Relaxed structures from a DFT study of PH3 adsorbed on bare Pd(111)

They can include metastable forms and reference structures, such as a clean host or a free molecule. Learned potentials proposed many of the starting structures, and made any amorphous part.

A slab (H3PPd64), relaxed in rev-vdW-DF2 with the first 32 atoms held:
68
Lattice="11.0752 0 0 -5.5376 9.5914 0 0 0 24.156" pbc="T T F"
Pd 0 1.599 5.033
Pd 2.769 1.599 5.033
Pd 5.539 1.599 5.033
Pd 8.308 1.599 5.033
Pd -1.384 3.997 5.033
Pd 1.384 3.997 5.033
Pd 4.154 3.997 5.033
Pd 6.923 3.997 5.033
Pd -2.769 6.395 5.033
Pd 0 6.395 5.033
Pd 2.769 6.395 5.033
Pd 5.539 6.395 5.033
Pd -4.154 8.793 5.033
Pd -1.384 8.793 5.033
Pd 1.384 8.793 5.033
Pd 4.154 8.793 5.033
Pd 1.384 0.799 7.293
Pd 4.154 0.799 7.293
Pd 6.923 0.799 7.293
Pd 9.692 0.799 7.293
Pd 0 3.198 7.293
Pd 2.769 3.198 7.293
Pd 5.539 3.198 7.293
Pd 8.308 3.198 7.293
Pd -1.384 5.595 7.293
Pd 1.384 5.595 7.293
Pd 4.154 5.595 7.293
Pd 6.923 5.595 7.293
Pd -2.769 7.994 7.293
Pd 0 7.994 7.293
Pd 2.769 7.994 7.293
Pd 5.539 7.994 7.293
Pd 5.534 0 9.55
Pd 11.072 0.002 9.539
Pd 1.382 2.401 9.538
Pd 4.149 2.4 9.537
Pd 6.92 2.4 9.536
Pd 9.688 2.4 9.536
Pd 2.766 4.798 9.537
Pd 5.535 4.798 9.539
Pd 8.304 4.798 9.537
Pd -4.156 7.197 9.538
Pd -1.386 7.197 9.55
Pd 1.382 7.196 9.548
Pd 4.151 7.196 9.537
Pd -0.004 4.813 9.559
Pd -2.759 9.586 9.559
Pd 2.752 9.587 9.559
Pd 0 1.599 11.808
Pd 2.764 1.602 11.813
Pd 5.535 1.62 11.804
Pd 8.309 1.601 11.807
Pd -1.385 3.994 11.807
Pd 1.386 3.995 11.809
Pd 4.152 3.998 11.806
Pd 6.923 3.996 11.804
Pd -2.788 6.387 11.804
Pd 2.786 6.385 11.808
Pd 5.536 6.396 11.807
Pd -4.158 8.795 11.813
Pd 4.155 8.792 11.809
Pd -0.001 6.383 11.87
Pd -1.401 8.802 11.87
Pd 1.394 8.799 11.87
P 0.003 7.991 13.699
H -1.066 7.382 14.433
H 1.062 7.377 14.444
H 0.001 9.223 14.433

A slab (H3PPd64), relaxed in vdW-DF2 with the first 32 atoms held:
68
Lattice="11.5682 0 0 -5.7841 10.0183 0 0 0 25.2312" pbc="T T F"
Pd 0 1.671 5.256
Pd 2.892 1.671 5.256
Pd 5.785 1.671 5.256
Pd 8.677 1.671 5.256
Pd -1.446 4.175 5.256
Pd 1.445 4.175 5.256
Pd 4.339 4.175 5.256
Pd 7.231 4.175 5.256
Pd -2.892 6.68 5.256
Pd 0 6.68 5.256
Pd 2.892 6.68 5.256
Pd 5.785 6.68 5.256
Pd -4.339 9.184 5.256
Pd -1.446 9.184 5.256
Pd 1.445 9.184 5.256
Pd 4.339 9.184 5.256
Pd 1.445 0.835 7.618
Pd 4.339 0.835 7.618
Pd 7.231 0.835 7.618
Pd 10.123 0.835 7.618
Pd 0 3.34 7.618
Pd 2.892 3.34 7.618
Pd 5.785 3.34 7.618
Pd 8.677 3.34 7.618
Pd -1.446 5.844 7.618
Pd 1.445 5.844 7.618
Pd 4.339 5.844 7.618
Pd 7.231 5.844 7.618
Pd -2.892 8.349 7.618
Pd 0 8.349 7.618
Pd 2.892 8.349 7.618
Pd 5.785 8.349 7.618
Pd -0.002 0.002 9.961
Pd 1.443 2.506 9.961
Pd 4.333 2.506 9.955
Pd 7.229 2.506 9.955
Pd 10.12 2.506 9.958
Pd -2.893 5.01 9.955
Pd -0.004 5.032 9.988
Pd 2.889 5.01 9.956
Pd 5.782 5.011 9.959
Pd -4.341 7.518 9.956
Pd -1.446 7.517 9.972
Pd 1.443 7.516 9.97
Pd 4.337 7.518 9.956
Pd -2.874 10.009 9.988
Pd -0.002 10.017 9.972
Pd 2.871 10.011 9.989
Pd 0.004 1.669 12.331
Pd 2.889 1.673 12.335
Pd 5.782 1.699 12.315
Pd 8.681 1.67 12.329
Pd -1.443 4.172 12.329
Pd 1.449 4.174 12.331
Pd 4.339 4.175 12.325
Pd 7.235 4.172 12.323
Pd -2.918 6.668 12.316
Pd 2.92 6.664 12.321
Pd 5.785 6.68 12.326
Pd -4.341 9.186 12.335
Pd 4.341 9.183 12.331
Pd 0.004 6.666 12.406
Pd -1.461 9.194 12.41
Pd 1.459 9.188 12.407
P 0.005 8.348 14.338
H -1.058 7.738 15.059
H 1.06 7.735 15.067
H 0.003 9.57 15.064

A slab (H3PPd64), relaxed in RPBE with the first 32 atoms held:
68
Lattice="11.2557 0 0 -5.6278 9.7477 0 0 0 24.5496" pbc="T T F"
Pd 0 1.625 5.114
Pd 2.814 1.625 5.114
Pd 5.629 1.625 5.114
Pd 8.443 1.625 5.114
Pd -1.406 4.062 5.114
Pd 1.407 4.062 5.114
Pd 4.221 4.062 5.114
Pd 7.036 4.062 5.114
Pd -2.814 6.5 5.114
Pd 0 6.5 5.114
Pd 2.814 6.5 5.114
Pd 5.629 6.5 5.114
Pd -4.221 8.936 5.114
Pd -1.407 8.936 5.114
Pd 1.407 8.936 5.114
Pd 4.221 8.936 5.114
Pd 1.407 0.812 7.412
Pd 4.221 0.812 7.412
Pd 7.035 0.812 7.412
Pd 9.85 0.812 7.412
Pd 0 3.25 7.412
Pd 2.814 3.25 7.412
Pd 5.629 3.25 7.412
Pd 8.443 3.25 7.412
Pd -1.407 5.686 7.412
Pd 1.406 5.686 7.412
Pd 4.221 5.686 7.412
Pd 7.035 5.686 7.412
Pd -2.814 8.124 7.412
Pd 0 8.124 7.412
Pd 2.814 8.124 7.412
Pd 5.629 8.124 7.412
Pd 5.623 0 9.707
Pd 11.25 0.003 9.691
Pd 1.402 2.441 9.691
Pd 4.215 2.439 9.687
Pd 7.03 2.44 9.687
Pd 9.844 2.44 9.688
Pd -0.006 4.897 9.716
Pd 2.809 4.877 9.688
Pd 5.623 4.877 9.69
Pd 8.437 4.877 9.687
Pd -1.409 7.316 9.706
Pd 1.402 7.314 9.705
Pd 4.216 7.315 9.688
Pd 7.03 7.316 9.688
Pd -2.801 9.741 9.716
Pd 2.791 9.742 9.716
Pd -0.004 1.627 11.994
Pd 2.806 1.63 11.998
Pd 8.44 1.628 11.991
Pd 5.62 1.652 11.987
Pd -1.411 4.062 11.992
Pd 1.403 4.065 11.994
Pd 4.215 4.065 11.991
Pd 7.032 4.064 11.988
Pd -2.841 6.492 11.987
Pd 2.83 6.489 11.992
Pd 5.622 6.503 11.991
Pd -4.229 8.941 11.998
Pd 4.217 8.938 11.994
Pd -0.004 6.497 12.083
Pd -1.421 8.944 12.082
Pd 1.406 8.94 12.083
P -0.004 8.125 13.92
H -1.068 7.521 14.668
H 1.047 7.515 14.681
H -0.005 9.349 14.668
